Relaxed point defects in CaTa2O6 (P-31m)

Each is one defect in a periodic cell, named by the atoms that it adds and removes. Nearby atoms may have rearranged, and its site needn't be the most stable one. Unless it was free, the lattice is the bulk crystal's, which may come from another functional.

One O vacancy (Ca8O47Ta16, charge +2), loosely relaxed in r2SCAN:
71
Lattice="0 0 -9.9189 -5.2769 -9.1398 0 -10.5537 0 0" pbc="T T T"
O -8.822 -6.233 -8.553
O -5.926 -4.615 -8.552
O -11.205 -4.52 -8.554
O -3.545 -2.902 -8.553
O -8.603 -9.138 -8.506
O -6.243 -7.503 -8.523
O -11.543 -7.376 -8.456
O -14.124 -6.358 -8.527
O -8.846 -2.779 -8.526
O -6.263 -1.756 -8.456
O -0.964 -1.632 -8.524
Ta -5.292 -6.147 -7.474
Ta -10.415 -6.011 -7.527
Ta -5.134 -3.124 -7.521
Ta -10.57 -2.99 -7.469
Ta -7.904 -7.641 -7.414
Ta -2.627 -1.495 -7.42
Ta -13.078 -7.346 -7.228
Ta -7.799 -1.788 -7.233
O -12.622 -9.137 -6.653
O -14.838 -7.48 -6.366
O -9.568 -7.409 -6.387
O -6.908 -6.277 -6.372
O -4.518 -4.62 -6.42
O -9.797 -4.516 -6.419
O -12.185 -2.856 -6.37
O -9.559 -1.655 -6.368
O -4.287 -1.727 -6.384
O -7.233 -9.137 -6.335
O -12.14 -6.105 -6.251
O -6.864 -3.03 -6.255
Ca -10.497 -9.137 -4.913
Ca -7.938 -4.66 -4.875
Ca -2.658 -4.476 -4.875
Ca -0.006 0.001 -4.913
O -13.868 -9.138 -3.582
O -8.611 -9.138 -3.577
O -11.552 -7.473 -3.555
O -6.28 -7.441 -3.565
O -8.939 -6.291 -3.572
O -3.627 -6.257 -3.555
O -11.258 -4.572 -3.554
O -5.983 -4.563 -3.554
O -8.905 -2.879 -3.554
O -3.662 -2.848 -3.571
O -6.273 -1.664 -3.554
O -1.002 -1.697 -3.564
Ta -13.218 -7.622 -2.475
Ta -7.944 -7.606 -2.487
Ta -10.588 -6.099 -2.473
Ta -5.294 -6.087 -2.486
Ta -10.569 -3.049 -2.477
Ta -5.309 -3.038 -2.466
Ta -7.94 -1.515 -2.48
Ta -2.667 -1.53 -2.493
O -7.305 -9.138 -1.396
O -4.338 -7.463 -1.405
O -9.601 -7.445 -1.392
O -12.235 -6.276 -1.394
O -6.959 -6.267 -1.401
O -9.884 -4.573 -1.4
O -4.607 -4.565 -1.401
O -6.959 -2.86 -1.394
O -1.683 -2.869 -1.4
O -9.612 -1.674 -1.402
O -4.323 -1.691 -1.392
O -12.575 -9.138 -1.347
Ca -5.456 -9.138 -0.147
Ca -13.178 -4.596 -0.066
Ca -7.9 -4.54 -0.065
Ca -10.564 -9.139 -0.02

One O vacancy (Ca8O47Ta16, charge +1, atomic moments summing to 0.5 μB), loosely relaxed in r2SCAN:
71
Lattice="0 0 -9.9189 -5.2769 -9.1398 0 -10.5537 0 0" pbc="T T T"
Ca -10.588 -9.138 -9.916
O -8.605 -9.139 -8.513
O -6.253 -7.474 -8.541
O -11.526 -7.433 -8.479
O -14.14 -6.371 -8.528
O -8.858 -6.244 -8.542
O -5.95 -4.591 -8.545
O -11.224 -4.545 -8.545
O -3.582 -2.893 -8.542
O -8.864 -2.768 -8.526
O -6.248 -1.7 -8.482
O -0.976 -1.664 -8.542
Ta -10.484 -6.064 -7.498
Ta -5.273 -6.119 -7.485
Ta -5.211 -3.072 -7.498
Ta -10.551 -3.016 -7.484
Ta -7.903 -7.628 -7.433
Ta -2.631 -1.512 -7.437
Ta -13.132 -7.529 -7.286
Ta -7.857 -1.6 -7.289
O -7.23 -9.138 -6.357
O -14.861 -7.515 -6.383
O -9.558 -7.417 -6.37
O -6.904 -6.273 -6.377
O -4.537 -4.607 -6.421
O -9.82 -4.531 -6.415
O -12.182 -2.86 -6.375
O -4.282 -1.719 -6.371
O -9.581 -1.626 -6.378
O -12.514 -9.137 -6.338
O -12.164 -6.214 -6.309
O -6.886 -2.919 -6.312
Ca -10.505 -9.137 -4.93
Ca -7.926 -4.627 -4.928
Ca -2.645 -4.509 -4.928
Ca -0.028 0.001 -4.93
O -13.89 -9.138 -3.566
O -8.6 -9.138 -3.558
O -11.543 -7.466 -3.553
O -6.273 -7.437 -3.562
O -8.913 -6.274 -3.562
O -3.623 -6.254 -3.563
O -11.25 -4.576 -3.561
O -5.974 -4.559 -3.562
O -8.901 -2.882 -3.562
O -3.636 -2.863 -3.562
O -6.264 -1.67 -3.553
O -0.994 -1.699 -3.561
Ta -13.211 -7.619 -2.481
Ta -7.93 -7.608 -2.471
Ta -10.574 -6.1 -2.477
Ta -5.288 -6.084 -2.49
Ta -10.565 -3.052 -2.482
Ta -5.295 -3.037 -2.471
Ta -7.934 -1.518 -2.486
Ta -2.654 -1.527 -2.477
O -12.555 -9.138 -1.375
O -7.246 -9.138 -1.396
O -4.326 -7.451 -1.408
O -9.592 -7.449 -1.394
O -12.23 -6.267 -1.401
O -6.952 -6.253 -1.4
O -9.88 -4.573 -1.401
O -4.602 -4.564 -1.402
O -6.954 -2.87 -1.401
O -1.676 -2.882 -1.399
O -9.6 -1.686 -1.405
O -4.313 -1.687 -1.394
Ca -5.369 -9.138 -0.078
Ca -13.19 -4.599 -0.031
Ca -7.915 -4.535 -0.032

One Ta vacancy (Ca8O48Ta15, charge -5), loosely relaxed in r2SCAN:
71
Lattice="0 0 -9.9189 -5.2769 -9.1398 0 -10.5537 0 0" pbc="T T T"
Ca -13.179 -4.554 -9.787
Ca -7.933 -4.565 -9.789
Ca -10.548 -0.017 -9.788
Ca -5.276 -0.001 -9.761
O -6.306 -7.602 -8.663
O -14.005 -6.227 -8.661
O -6.072 -4.448 -8.658
O -13.905 -9.129 -8.509
O -11.492 -7.489 -8.511
O -8.868 -6.241 -8.509
O -11.202 -4.577 -8.535
O -3.612 -2.907 -8.51
O -8.902 -2.844 -8.533
O -1 -1.719 -8.534
O -6.236 -1.641 -8.51
O -3.374 -0.013 -8.512
Ta -13.462 -7.454 -7.443
Ta -7.639 -7.459 -7.442
Ta -10.554 -6.22 -7.437
Ta -5.279 -3.362 -7.439
Ta -10.553 -3.047 -7.438
Ta -7.805 -1.457 -7.436
Ta -2.75 -1.461 -7.437
O -7.202 -9.13 -6.368
O -9.61 -7.486 -6.364
O -12.236 -6.239 -6.365
O -6.948 -2.908 -6.367
O -4.316 -1.639 -6.362
O -7.177 -0.008 -6.364
O -9.898 -4.577 -6.344
O -1.651 -2.847 -6.343
O -9.555 -1.713 -6.344
O -14.797 -7.6 -6.219
O -7.093 -6.236 -6.217
O -4.491 -4.443 -6.213
Ca -10.552 -9.137 -5.113
Ca -13.181 -4.568 -5.088
Ca -7.92 -4.562 -5.088
Ca -0.007 -0.009 -5.089
O -11.526 -7.457 -3.553
O -6.247 -1.683 -3.554
O -0.976 -1.689 -3.553
O -3.331 0 -3.553
O -6.24 -7.473 -3.53
O -8.892 -6.259 -3.546
O -14.153 -6.237 -3.531
O -11.24 -4.571 -3.55
O -5.991 -4.569 -3.53
O -8.89 -2.878 -3.55
O -3.613 -2.878 -3.546
O -8.602 -0.001 -3.547
Ta -13.198 -7.612 -2.478
Ta -7.907 -7.612 -2.477
Ta -10.554 -6.101 -2.479
Ta -5.276 -6.093 -2.475
Ta -5.277 -3.054 -2.479
Ta -10.554 -3.045 -2.483
Ta -7.909 -1.517 -2.48
Ta -2.643 -1.52 -2.48
O -12.497 -9.138 -1.404
O -14.867 -7.475 -1.425
O -9.581 -7.456 -1.405
O -12.214 -6.258 -1.412
O -6.955 -6.236 -1.425
O -9.868 -4.569 -1.412
O -4.562 -4.566 -1.425
O -6.942 -2.877 -1.411
O -1.662 -2.878 -1.409
O -9.577 -1.69 -1.411
O -4.304 -1.683 -1.406
O -1.951 -0.002 -1.411

One Ta vacancy (Ca8O48Ta15, charge -4, atomic moments summing to 0.8 μB), loosely relaxed in r2SCAN:
71
Lattice="0 0 -9.9189 -5.2769 -9.1398 0 -10.5537 0 0" pbc="T T T"
Ca -10.551 -9.136 -9.778
Ca -7.956 -4.568 -9.825
Ca -13.172 -4.547 -9.818
Ca -10.537 -0.029 -9.821
O -6.313 -7.582 -8.66
O -6.065 -4.459 -8.668
O -14.005 -6.233 -8.65
O -13.907 -9.128 -8.51
O -11.502 -7.484 -8.502
O -8.864 -6.239 -8.501
O -11.202 -4.579 -8.531
O -3.612 -2.907 -8.514
O -8.9 -2.845 -8.533
O -6.234 -1.653 -8.51
O -0.997 -1.715 -8.531
O -3.355 0 -8.507
Ta -5.287 -3.333 -7.46
Ta -13.443 -7.474 -7.432
Ta -7.669 -7.468 -7.427
Ta -10.556 -6.205 -7.436
Ta -10.547 -3.047 -7.438
Ta -7.817 -1.462 -7.438
Ta -2.731 -1.472 -7.437
O -7.201 -9.128 -6.368
O -9.594 -7.48 -6.365
O -12.237 -6.241 -6.362
O -6.946 -2.912 -6.377
O -4.316 -1.661 -6.37
O -7.181 -0.004 -6.372
O -9.896 -4.577 -6.344
O -1.652 -2.849 -6.347
O -9.552 -1.714 -6.346
O -14.799 -7.602 -6.222
O -7.08 -6.237 -6.207
O -4.506 -4.446 -6.223
Ca -13.164 -4.569 -5.057
Ca -7.931 -4.537 -5.052
Ca -10.564 -0.025 -5.058
Ca -5.275 -0.001 -5.097
O -8.608 -9.138 -3.557
O -11.527 -7.456 -3.556
O -11.239 -4.57 -3.552
O -8.893 -2.874 -3.551
O -6.249 -1.684 -3.556
O -0.981 -1.692 -3.553
O -6.241 -7.472 -3.533
O -8.891 -6.257 -3.549
O -3.6 -6.238 -3.535
O -5.989 -4.568 -3.533
O -3.614 -2.879 -3.549
O -8.603 -0.001 -3.548
Ta -13.198 -7.612 -2.479
Ta -7.909 -7.612 -2.479
Ta -10.555 -6.103 -2.481
Ta -5.277 -6.093 -2.477
Ta -5.278 -3.052 -2.477
Ta -10.554 -3.046 -2.482
Ta -7.906 -1.516 -2.478
Ta -2.65 -1.516 -2.478
O -12.498 -9.137 -1.401
O -14.866 -7.472 -1.421
O -9.58 -7.453 -1.402
O -12.215 -6.258 -1.41
O -6.954 -6.238 -1.423
O -9.873 -4.569 -1.408
O -4.564 -4.567 -1.423
O -6.943 -2.879 -1.408
O -1.663 -2.874 -1.406
O -9.576 -1.691 -1.408
O -4.305 -1.683 -1.401
O -1.951 0 -1.408

One interstitial O atom (Ca8O49Ta16, charge -1, atomic moments summing to 0.9 μB), loosely relaxed in r2SCAN:
73
Lattice="0 0 -9.9189 -5.2769 -9.1398 0 -10.5537 0 0" pbc="T T T"
O -13.328 -7.685 -9.917
Ca -5.11 -0.098 -9.915
O -6.228 -7.409 -8.521
O -8.864 -6.268 -8.502
O -3.587 -6.062 -8.522
O -11.216 -4.623 -8.517
O -5.955 -4.546 -8.495
O -3.624 -2.811 -8.483
O -11.54 -1.749 -8.47
O -6.293 -1.705 -8.478
O -3.243 -0.012 -8.484
O -11.322 -7.647 -8.446
O -8.879 -2.954 -8.445
O -8.842 -0.192 -8.386
Ta -13.201 -7.67 -7.856
Ta -7.886 -7.603 -7.473
Ta -10.546 -3.102 -7.458
Ta -5.278 -3.034 -7.458
Ta -10.569 -6.146 -7.369
Ta -5.248 -6.082 -7.357
Ta -7.925 -1.551 -7.285
Ta -2.615 -1.524 -7.275
O -12.522 -9.104 -6.45
O -14.79 -7.473 -6.503
O -12.277 -6.331 -6.514
O -7.153 -9.129 -6.328
O -9.51 -7.443 -6.313
O -6.905 -6.245 -6.336
O -9.91 -4.627 -6.306
O -4.569 -4.549 -6.33
O -12.236 -2.94 -6.32
O -6.909 -2.904 -6.282
O -9.584 -1.806 -6.254
O -4.312 -1.645 -6.32
Ca -15.706 -9.077 -4.958
Ca -10.659 -9.055 -4.953
Ca -13.165 -4.704 -4.97
Ca -7.955 -4.578 -4.96
O -6.344 -7.409 -3.667
O -8.658 -9.13 -3.602
O -8.95 -6.267 -3.62
O -11.187 -4.51 -3.615
O -5.977 -4.529 -3.635
O -3.58 -2.914 -3.6
O -8.858 -2.838 -3.583
O -6.224 -1.679 -3.585
O -11.478 -1.628 -3.589
O -14.143 -6.284 -3.467
O -13.865 -9.063 -3.407
O -11.619 -7.457 -3.422
Ta -10.601 -6.081 -2.566
Ta -5.31 -6.087 -2.64
Ta -2.622 -1.507 -2.645
Ta -7.955 -7.585 -2.468
Ta -5.265 -3.052 -2.462
Ta -7.887 -1.494 -2.548
Ta -10.518 -3.028 -2.441
Ta -13.243 -7.588 -2.063
O -7.285 -9.121 -1.451
O -4.583 -7.551 -1.529
O -6.995 -6.214 -1.478
O -12.268 -5.98 -1.477
O -9.609 -7.404 -1.414
O -4.624 -4.596 -1.443
O -9.847 -4.542 -1.426
O -6.91 -2.877 -1.418
O -1.627 -2.809 -1.437
O -9.525 -1.686 -1.388
O -4.241 -1.734 -1.436
O -7.031 -0.058 -1.399
Ca -7.901 -4.565 -0.001
Ca -2.644 -4.383 -0.007
Ca -0.108 -0.057 0.001

One interstitial O atom (Ca8O49Ta16, charge -3, atomic moments summing to 0.8 μB), relaxed in r2SCAN:
73
Lattice="0 0 -9.9189 -5.2769 -9.1398 0 -10.5537 0 0" pbc="T T T"
O -6.223 -7.404 -8.505
O -8.832 -6.252 -8.487
O -11.21 -4.621 -8.51
O -6.017 -4.525 -8.467
O -8.906 -2.934 -8.471
O -3.655 -2.809 -8.473
O -11.567 -1.763 -8.468
O -6.304 -1.694 -8.503
O -3.239 -0.001 -8.472
O -11.238 -7.656 -8.415
O -3.622 -5.898 -8.441
O -8.896 -0.172 -8.426
Ta -13.206 -7.607 -7.989
Ta -7.885 -7.575 -7.439
Ta -10.584 -6.154 -7.37
Ta -5.225 -6.085 -7.358
Ta -10.54 -3.101 -7.428
Ta -5.32 -3.037 -7.438
Ta -7.948 -1.488 -7.348
Ta -2.635 -1.52 -7.279
O -12.515 -9.076 -6.516
O -14.79 -7.478 -6.514
O -12.28 -6.308 -6.516
O -9.507 -7.436 -6.282
O -6.919 -6.249 -6.309
O -9.872 -4.602 -6.313
O -4.635 -4.515 -6.277
O -6.955 -2.86 -6.299
O -1.702 -2.947 -6.316
O -9.599 -1.765 -6.271
O -4.335 -1.622 -6.319
O -1.873 0 -6.32
Ca -15.691 -9.057 -4.962
Ca -10.695 -9.054 -4.959
Ca -13.19 -4.733 -4.958
Ca -7.92 -4.571 -4.959
O -6.328 -7.432 -3.647
O -8.923 -6.259 -3.618
O -5.962 -4.589 -3.617
O -11.192 -4.516 -3.642
O -8.863 -2.865 -3.603
O -3.573 -2.947 -3.602
O -6.227 -1.754 -3.641
O -11.489 -1.621 -3.603
O -3.398 -0.004 -3.602
O -13.871 -9.058 -3.41
O -11.593 -7.472 -3.404
O -14.114 -6.3 -3.406
Ta -10.608 -6.083 -2.562
Ta -5.261 -6.136 -2.57
Ta -7.878 -1.465 -2.55
Ta -2.638 -1.528 -2.642
Ta -7.948 -7.582 -2.481
Ta -5.299 -3.088 -2.484
Ta -10.498 -3.031 -2.492
Ta -13.212 -7.625 -1.934
O -4.621 -7.613 -1.481
O -7.004 -6.234 -1.454
O -12.226 -5.933 -1.487
O -12.172 -2.808 -1.451
O -6.889 -0.155 -1.511
O -7.309 -9.138 -1.449
O -9.601 -7.402 -1.413
O -4.615 -4.615 -1.42
O -9.83 -4.53 -1.444
O -6.916 -2.937 -1.435
O -4.256 -1.762 -1.449
O -9.518 -1.689 -1.411
O -13.208 -7.627 -0.001
Ca -7.922 -4.565 -0.001
Ca -2.631 -4.392 -0.005
Ca -5.118 -0.091 0
Ca -0.145 -0.092 0.001

One interstitial Ca atom (Ca9O48Ta16, charge +2), loosely relaxed in r2SCAN:
73
Lattice="0 0 -9.9189 -5.2769 -9.1398 0 -10.5537 0 0" pbc="T T T"
Ca -13.182 -7.632 -9.911
Ca -7.901 -4.588 -9.915
Ca -2.63 -4.31 -9.912
Ca -5.026 -0.154 -9.913
Ca -0.228 -0.153 -9.914
O -6.187 -7.465 -8.495
O -8.884 -6.297 -8.525
O -11.257 -4.63 -8.497
O -5.929 -4.577 -8.523
O -8.896 -2.876 -8.526
O -3.657 -2.814 -8.523
O -11.56 -1.79 -8.524
O -6.265 -1.657 -8.494
O -3.218 -0.007 -8.522
O -13.897 -9.075 -8.357
O -11.571 -7.53 -8.355
O -14.07 -6.283 -8.358
Ta -10.506 -6.134 -7.455
Ta -5.255 -6.067 -7.453
Ta -7.944 -1.549 -7.453
Ta -7.866 -7.62 -7.395
Ta -10.549 -3.098 -7.404
Ta -5.295 -3.036 -7.397
Ta -2.629 -1.539 -7.406
Ta -13.175 -7.628 -6.98
O -9.532 -7.475 -6.351
O -6.914 -6.246 -6.365
O -9.839 -4.607 -6.365
O -4.584 -4.549 -6.351
O -6.956 -2.895 -6.362
O -9.593 -1.728 -6.352
O -12.199 -2.885 -6.334
O -4.284 -1.713 -6.331
O -1.947 -0.013 -6.333
O -4.341 -7.426 -6.202
O -12.143 -6.246 -6.196
O -7.224 -0.078 -6.199
Ca -7.904 -4.583 -4.956
Ca -2.625 -4.483 -4.954
Ca -5.18 -0.066 -4.953
Ca -0.071 -0.068 -4.954
O -11.462 -7.426 -3.704
O -3.66 -6.249 -3.706
O -8.58 -0.082 -3.704
O -6.27 -7.48 -3.558
O -11.221 -4.553 -3.558
O -3.605 -2.886 -3.575
O -11.525 -1.713 -3.574
O -6.215 -1.727 -3.559
O -3.304 -0.019 -3.576
O -8.893 -6.248 -3.547
O -5.969 -4.614 -3.545
O -8.847 -2.895 -3.544
Ta -13.18 -7.632 -2.931
Ta -7.938 -7.62 -2.534
Ta -5.258 -3.098 -2.532
Ta -10.511 -3.039 -2.53
Ta -2.626 -1.54 -2.479
Ta -10.548 -6.07 -2.435
Ta -5.295 -6.136 -2.439
Ta -7.864 -1.551 -2.434
O -12.455 -9.076 -1.545
O -14.791 -7.537 -1.546
O -12.289 -6.287 -1.547
O -9.615 -7.467 -1.413
O -6.922 -6.3 -1.385
O -9.877 -4.576 -1.383
O -4.549 -4.63 -1.414
O -6.908 -2.882 -1.384
O -12.147 -2.818 -1.384
O -4.251 -1.795 -1.385
O -9.542 -1.657 -1.412
O -2.036 -0.006 -1.385

One interstitial Ca atom (Ca9O48Ta16, charge +1, atomic moments summing to 0.8 μB), loosely relaxed in r2SCAN:
73
Lattice="0 0 -9.9189 -5.2769 -9.1398 0 -10.5537 0 0" pbc="T T T"
Ca -13.177 -7.633 -9.909
Ca -7.904 -4.585 -9.913
Ca -2.629 -4.318 -9.911
Ca -5.032 -0.149 -9.911
Ca -0.219 -0.147 -9.911
O -6.185 -7.456 -8.506
O -8.875 -6.292 -8.522
O -11.25 -4.636 -8.506
O -5.943 -4.571 -8.519
O -8.893 -2.894 -8.519
O -3.659 -2.815 -8.527
O -11.557 -1.794 -8.528
O -6.274 -1.661 -8.504
O -3.214 -0.005 -8.528
O -13.932 -9.096 -8.369
O -11.534 -7.557 -8.365
O -14.07 -6.245 -8.372
Ta -5.234 -6.068 -7.451
Ta -7.858 -7.605 -7.403
Ta -10.521 -6.152 -7.45
Ta -10.54 -3.112 -7.409
Ta -5.31 -3.037 -7.404
Ta -7.951 -1.531 -7.446
Ta -2.629 -1.538 -7.412
Ta -13.18 -7.632 -6.976
O -6.918 -6.239 -6.369
O -9.834 -4.61 -6.366
O -4.583 -4.54 -6.35
O -6.959 -2.905 -6.365
O -9.522 -7.479 -6.349
O -12.201 -2.887 -6.341
O -9.6 -1.735 -6.348
O -4.287 -1.709 -6.34
O -1.944 -0.013 -6.342
O -4.379 -7.44 -6.217
O -12.137 -6.211 -6.219
O -7.195 -0.107 -6.213
Ca -7.906 -4.585 -4.956
Ca -2.623 -4.484 -4.956
Ca -5.179 -0.062 -4.954
Ca -0.073 -0.068 -4.954
O -11.429 -7.435 -3.69
O -3.669 -6.211 -3.69
O -8.609 -0.104 -3.686
O -6.277 -7.481 -3.557
O -11.219 -4.544 -3.56
O -3.604 -2.889 -3.567
O -11.522 -1.711 -3.567
O -6.208 -1.731 -3.558
O -3.306 -0.017 -3.566
O -8.888 -6.244 -3.544
O -5.978 -4.611 -3.541
O -8.844 -2.899 -3.543
Ta -13.18 -7.63 -2.935
Ta -7.942 -7.607 -2.518
Ta -5.266 -3.11 -2.521
Ta -10.499 -3.04 -2.518
Ta -2.627 -1.538 -2.479
Ta -10.567 -6.073 -2.447
Ta -5.283 -6.149 -2.444
Ta -7.858 -1.533 -2.442
O -12.423 -9.092 -1.538
O -14.82 -7.551 -1.535
O -12.289 -6.251 -1.538
O -9.617 -7.458 -1.403
O -6.935 -6.289 -1.389
O -9.865 -4.571 -1.388
O -4.557 -4.633 -1.404
O -6.91 -2.891 -1.387
O -12.146 -2.819 -1.38
O -4.25 -1.795 -1.381
O -9.535 -1.662 -1.403
O -2.034 -0.004 -1.38

One interstitial Ta atom (Ca8O48Ta17, charge +5), loosely relaxed in r2SCAN:
73
Lattice="0 0 -9.9189 -5.2769 -9.1398 0 -10.5537 0 0" pbc="T T T"
O -13.753 -9.021 -8.618
O -11.696 -7.399 -8.617
O -14.128 -6.429 -8.617
O -8.92 -6.28 -8.565
O -5.935 -4.586 -8.562
O -8.896 -2.843 -8.562
O -6.249 -7.496 -8.514
O -11.282 -4.553 -8.512
O -3.64 -2.788 -8.508
O -1.048 -1.766 -8.51
O -6.216 -1.663 -8.513
O -3.229 -0.029 -8.511
Ta -5.374 -6.086 -7.481
Ta -10.498 -6.016 -7.482
Ta -7.875 -1.608 -7.481
Ta -7.95 -7.642 -7.447
Ta -5.24 -3.065 -7.446
Ta -10.558 -3.004 -7.44
Ta -2.64 -1.525 -7.311
Ta -13.192 -7.615 -7.023
O -9.647 -7.484 -6.441
O -6.954 -6.227 -6.408
O -9.83 -4.577 -6.406
O -4.534 -4.614 -6.438
O -6.964 -2.907 -6.407
O -9.571 -1.616 -6.437
O -7.284 -9.109 -6.298
O -4.344 -7.43 -6.294
O -12.178 -6.232 -6.293
O -12.161 -2.846 -6.293
O -4.301 -1.756 -6.296
O -7.224 -0.045 -6.295
Ca -7.914 -4.571 -4.96
Ca -2.64 -4.469 -4.96
Ca -5.189 -0.051 -4.961
Ca -0.089 -0.049 -4.961
O -8.545 -9.108 -3.625
O -11.487 -7.43 -3.628
O -3.653 -6.233 -3.626
O -3.668 -2.848 -3.622
O -11.53 -1.753 -3.626
O -8.608 -0.047 -3.627
O -6.187 -7.476 -3.484
O -8.879 -6.224 -3.513
O -11.302 -4.613 -3.483
O -6 -4.574 -3.512
O -8.867 -2.908 -3.514
O -6.259 -1.616 -3.48
Ta -13.191 -7.618 -2.899
Ta -2.639 -1.522 -2.609
Ta -7.881 -7.64 -2.476
Ta -10.592 -3.063 -2.48
Ta -5.271 -3.004 -2.474
Ta -10.46 -6.085 -2.439
Ta -5.332 -6.014 -2.439
Ta -7.955 -1.609 -2.44
O -9.584 -7.495 -1.408
O -6.911 -6.278 -1.358
O -9.901 -4.584 -1.357
O -4.548 -4.551 -1.406
O -6.937 -2.844 -1.357
O -1.634 -2.779 -1.41
O -4.229 -1.759 -1.409
O -9.613 -1.664 -1.407
O -2.046 -0.024 -1.411
O -12.63 -9.019 -1.304
O -14.688 -7.4 -1.302
O -12.257 -6.43 -1.305
Ta -13.194 -7.617 0
Ca -7.918 -4.568 -0.001
Ca -2.633 -4.218 -0.001
Ca -4.977 -0.173 -0.001
Ca -0.303 -0.181 0

One interstitial Ta atom (Ca8O48Ta17, charge +4, atomic moments summing to 0.8 μB), loosely relaxed in r2SCAN:
73
Lattice="0 0 -9.9189 -5.2769 -9.1398 0 -10.5537 0 0" pbc="T T T"
O -13.793 -9.071 -8.625
O -11.633 -7.413 -8.625
O -14.151 -6.367 -8.627
O -8.897 -6.275 -8.551
O -6.241 -7.487 -8.519
O -11.276 -4.565 -8.519
O -5.953 -4.568 -8.549
O -8.902 -2.868 -8.549
O -3.647 -2.786 -8.504
O -1.045 -1.772 -8.505
O -6.228 -1.661 -8.518
O -3.224 -0.023 -8.506
Ta -5.345 -6.079 -7.494
Ta -10.506 -6.043 -7.493
Ta -7.894 -1.589 -7.491
Ta -7.93 -7.634 -7.436
Ta -5.257 -3.053 -7.436
Ta -10.56 -3.028 -7.432
Ta -2.641 -1.525 -7.311
Ta -13.191 -7.618 -7.111
O -9.628 -7.482 -6.432
O -6.936 -6.23 -6.403
O -9.843 -4.591 -6.399
O -4.542 -4.599 -6.43
O -6.969 -2.892 -6.401
O -9.579 -1.633 -6.429
O -7.259 -9.115 -6.301
O -4.332 -7.427 -6.314
O -12.181 -6.245 -6.314
O -12.179 -2.865 -6.297
O -4.308 -1.732 -6.299
O -7.235 -0.038 -6.309
Ca -7.914 -4.571 -4.96
Ca -2.639 -4.512 -4.961
Ca -5.226 -0.029 -4.96
Ca -0.051 -0.029 -4.96
O -8.569 -9.113 -3.622
O -11.5 -7.425 -3.611
O -3.65 -6.245 -3.609
O -3.651 -2.866 -3.62
O -11.522 -1.729 -3.623
O -8.598 -0.038 -3.606
O -6.204 -7.477 -3.491
O -8.896 -6.228 -3.52
O -11.292 -4.597 -3.492
O -5.989 -4.588 -3.517
O -8.862 -2.89 -3.521
O -6.25 -1.631 -3.489
Ta -13.191 -7.615 -2.81
Ta -2.638 -1.522 -2.609
Ta -7.9 -7.63 -2.485
Ta -10.574 -3.051 -2.488
Ta -5.27 -3.026 -2.484
Ta -10.487 -6.077 -2.429
Ta -5.324 -6.042 -2.427
Ta -7.935 -1.59 -2.428
O -9.592 -7.485 -1.403
O -6.936 -6.27 -1.371
O -9.884 -4.566 -1.37
O -4.552 -4.562 -1.401
O -6.93 -2.868 -1.369
O -1.628 -2.778 -1.415
O -4.232 -1.765 -1.416
O -9.601 -1.663 -1.401
O -2.051 -0.018 -1.416
O -12.589 -9.068 -1.295
O -14.755 -7.41 -1.293
O -12.235 -6.368 -1.296
Ta -13.194 -7.616 -0.001
Ca -7.919 -4.569 -0.001
Ca -2.633 -4.225 -0.002
Ca -4.982 -0.169 -0.001
Ca -0.298 -0.177 0

O in place of one Ca atom (Ca7O49Ta16, charge +2), loosely relaxed in r2SCAN:
72
Lattice="0 0 -9.9189 -5.2769 -9.1398 0 -10.5537 0 0" pbc="T T T"
Ca -5.338 -0.002 -9.87
O -14.197 -8.775 -9.316
O -8.88 -6.23 -8.557
O -11.262 -4.582 -8.566
O -3.608 -2.923 -8.57
O -1.048 -1.76 -8.602
O -11.587 -7.401 -8.474
O -6.309 -7.363 -8.543
O -3.624 -6.255 -8.499
O -5.977 -4.584 -8.502
O -8.857 -2.884 -8.516
O -6.298 -1.741 -8.457
O -3.402 0 -8.516
Ta -10.613 -3.014 -7.55
Ta -7.912 -7.659 -7.493
Ta -10.459 -6.049 -7.493
Ta -5.172 -3.095 -7.49
Ta -2.61 -1.51 -7.493
Ta -5.364 -6.114 -7.4
Ta -13.139 -7.379 -7.282
Ta -7.862 -1.787 -7.254
O -7.397 -0.007 -6.631
O -4.335 -7.481 -6.369
O -9.58 -7.433 -6.393
O -9.893 -4.551 -6.402
O -4.566 -4.583 -6.354
O -1.659 -2.859 -6.378
O -9.627 -1.668 -6.417
O -4.282 -1.729 -6.391
O -1.933 -0.008 -6.413
O -6.969 -6.289 -6.319
O -12.218 -6.167 -6.245
O -6.929 -2.995 -6.234
Ca -5.116 -0.061 -4.975
Ca -0.038 -0.034 -4.952
Ca -8.056 -4.685 -4.936
Ca -2.618 -4.439 -4.892
O -11.448 -7.533 -3.63
O -6.037 -4.557 -3.613
O -8.908 -2.902 -3.597
O -8.623 -0.02 -3.562
O -6.227 -7.531 -3.478
O -8.878 -6.344 -3.512
O -11.198 -4.611 -3.54
O -3.638 -2.849 -3.526
O -11.527 -1.695 -3.509
O -6.241 -1.665 -3.547
O -3.279 -0.034 -3.535
O -14.208 -6.353 -3.373
Ta -12.997 -7.683 -2.614
Ta -5.427 -5.982 -2.595
Ta -10.571 -3.041 -2.45
Ta -7.971 -1.584 -2.496
Ta -7.901 -7.712 -2.36
Ta -10.468 -6.063 -2.419
Ta -5.263 -2.963 -2.437
Ta -2.604 -1.525 -2.391
O -12.185 -6.331 -1.439
O -6.939 -6.244 -1.391
O -9.823 -4.593 -1.368
O -4.631 -4.595 -1.435
O -12.242 -2.978 -1.408
O -6.949 -2.884 -1.405
O -9.54 -1.789 -1.387
O -7.263 -0.01 -1.386
O -9.583 -7.487 -1.343
O -4.323 -1.695 -1.336
O -2.033 -0.052 -1.294
O -14.813 -7.54 -1.071
O -15.142 -8.495 -0.17
Ca -13.203 -4.646 -0.054
Ca -7.865 -4.544 -0.002
